Relaxed structures: Pm-3m CoAl(110) on R-3m CaGa2As2(11-20)

5 cells of CoAl(110) on 1 of CaGa2As2(11-20), with [1-1-2] along [1-100]; the film is strained by +2.0% and −0.2% in the plane and −0.1% along its normal. The learned potential PET-MAD placed the film on the substrate, for up to three pairs of terminations. DFT then relaxed up to 6 Å on each side of the interface, with the rest of the substrate held and the rest of the film rigid, and the same atoms of each slab alone.

The interface (30 Al, 24 As, 12 Ca, 30 Co and 24 Ga atoms), relaxed in r2SCAN+rVV10:
120
Lattice="6.8868 0 0 2.2956 8.2967 0 0 0 48" pbc="T T F"
As 5.643 1.868 6.983
As 3.53 6.44 6.973
Ca 3.441 0.003 7.198
Ga 1.523 5.299 7.441
Ga 7.659 2.981 7.455
Ca 6.884 0 8.98
Ga 4.654 2.933 9.011
Ga 4.529 5.369 9.004
As 2.307 1.905 9.083
As 6.882 6.387 9.069
As 5.722 1.905 11.077
Ga 1.107 2.927 11.09
Ga 8.071 5.376 11.084
As 3.461 6.39 11.075
Ca 5.738 8.291 11.087
Ca 0 0 13.053
As 2.296 1.917 13.053
Ga 4.591 2.937 13.053
Ga 4.591 5.36 13.053
As 6.887 6.379 13.053
Ca 3.443 0 15.041
As 5.739 1.917 15.041
Ga 1.148 2.937 15.041
Ga 8.035 5.36 15.041
As 3.443 6.379 15.041
Ca 0 0 17.029
As 2.296 1.917 17.029
Ga 4.591 2.937 17.029
Ga 4.591 5.36 17.029
As 6.887 6.379 17.029
Ca 3.443 0 19.017
As 5.739 1.917 19.017
Ga 1.148 2.937 19.017
Ga 8.035 5.36 19.017
As 3.443 6.379 19.017
Ca 0 0 21.005
As 2.296 1.917 21.005
Ga 4.591 2.937 21.005
Ga 4.591 5.36 21.005
As 6.887 6.379 21.005
Ca 3.443 0 22.993
As 5.739 1.917 22.993
Ga 1.148 2.937 22.993
Ga 8.035 5.36 22.993
As 3.443 6.379 22.993
Ca 6.873 0.031 24.944
Ga 4.639 5.359 24.93
As 2.332 1.869 24.978
Ga 4.592 2.945 24.962
As 6.888 6.42 24.989
As 3.453 6.38 26.841
Ga 1.165 2.913 26.904
Ga 8.082 5.325 26.884
As 5.735 1.966 26.966
Ca 3.372 0.09 27.241
Ca 9.082 8.166 28.74
Ga 4.638 3.084 28.9
As 6.882 6.148 28.891
As 2.24 2.261 29.132
Ga 4.39 5.685 29.051
Co 3.812 1.735 31.021
Co 6.081 4.93 30.966
Al 8.399 5.803 31.031
Al 6.079 7.527 31.036
Al 1.486 0.782 31.127
Al 6.144 2.431 31.068
Co 1.54 3.293 31.113
Co 3.782 6.655 31.116
Al 3.737 4.208 31.152
Co 6.079 0.015 31.252
Al 7.232 4.167 33.025
Al 4.956 5.818 33.031
Co 2.648 0.008 33.086
Al 4.924 0.858 33.077
Co 7.243 1.679 33.117
Al 2.646 2.493 33.063
Co 4.951 3.338 33.054
Co 2.63 4.991 33.106
Co 7.227 6.643 33.065
Al 2.641 7.465 33.101
Co 6.084 4.987 35.04
Co 6.088 0.02 35.065
Al 1.501 0.845 35.069
Co 3.796 1.679 35.052
Al 6.092 2.51 35.063
Co 1.498 3.338 35.057
Al 3.794 4.162 35.058
Al 8.375 5.823 35.062
Co 3.798 6.646 35.057
Al 6.093 7.475 35.056
Co 2.647 0.015 37.04
Al 4.941 0.845 37.049
Co 7.238 1.675 37.04
Al 2.645 2.504 37.049
Co 4.942 3.334 37.04
Al 7.236 4.163 37.049
Co 2.647 4.993 37.04
Al 4.941 5.822 37.049
Co 7.238 6.653 37.04
Al 2.645 7.482 37.049
Co 6.088 0.015 38.993
Al 1.497 0.844 39.035
Co 3.793 1.674 38.993
Al 6.088 2.503 39.035
Co 1.497 3.333 38.993
Al 3.792 4.163 39.035
Co 6.088 4.993 38.993
Al 8.384 5.822 39.035
Co 3.793 6.652 38.993
Al 6.088 7.481 39.035
Co 2.649 0.018 40.921
Co 7.24 1.677 40.921
Co 4.945 3.337 40.921
Co 2.649 4.996 40.921
Co 7.24 6.655 40.921
Al 4.944 0.848 41.069
Al 2.648 2.508 41.069
Al 7.239 4.167 41.069
Al 4.944 5.826 41.069
Al 2.648 7.486 41.069

The strained slab of Pm-3m CoAl(110) alone (30 Al and 30 Co atoms), relaxed in r2SCAN+rVV10:
60
Lattice="6.8868 0 0 2.2956 8.2967 0 0 0 23.04" pbc="T T F"
Al 1.509 0.844 6.466
Al 6.1 2.503 6.466
Al 3.804 4.162 6.466
Al 8.396 5.822 6.466
Al 6.1 7.481 6.466
Co 6.1 0.014 6.638
Co 3.804 1.673 6.638
Co 1.509 3.333 6.638
Co 6.1 4.992 6.638
Co 3.804 6.652 6.638
Al 4.951 0.843 8.529
Al 2.656 2.502 8.529
Al 7.247 4.162 8.529
Al 4.951 5.821 8.529
Al 2.656 7.48 8.529
Co 2.656 0.013 8.56
Co 7.247 1.672 8.56
Co 4.951 3.332 8.56
Co 2.656 4.991 8.56
Co 7.247 6.651 8.56
Co 6.099 0.013 10.53
Al 1.508 0.842 10.519
Co 3.803 1.672 10.53
Al 6.099 2.502 10.519
Co 1.508 3.332 10.53
Al 3.803 4.161 10.519
Co 6.099 4.991 10.53
Al 8.395 5.82 10.519
Co 3.803 6.65 10.53
Al 6.099 7.48 10.519
Co 2.656 0.013 12.507
Al 4.95 0.842 12.515
Co 7.247 1.672 12.507
Al 2.654 2.501 12.515
Co 4.952 3.331 12.507
Al 7.246 4.16 12.515
Co 2.656 4.99 12.507
Al 4.95 5.82 12.515
Co 7.247 6.65 12.507
Al 2.654 7.479 12.515
Co 6.098 0.012 14.459
Al 1.506 0.841 14.501
Co 3.802 1.671 14.459
Al 6.097 2.501 14.501
Co 1.507 3.331 14.459
Al 3.802 4.16 14.501
Co 6.098 4.99 14.459
Al 8.393 5.819 14.501
Co 3.802 6.649 14.459
Al 6.097 7.479 14.501
Co 2.658 0.015 16.387
Co 7.25 1.675 16.387
Co 4.954 3.334 16.387
Co 2.658 4.993 16.387
Co 7.25 6.653 16.387
Al 4.953 0.846 16.536
Al 2.657 2.505 16.536
Al 7.249 4.164 16.536
Al 4.953 5.824 16.536
Al 2.657 7.483 16.536
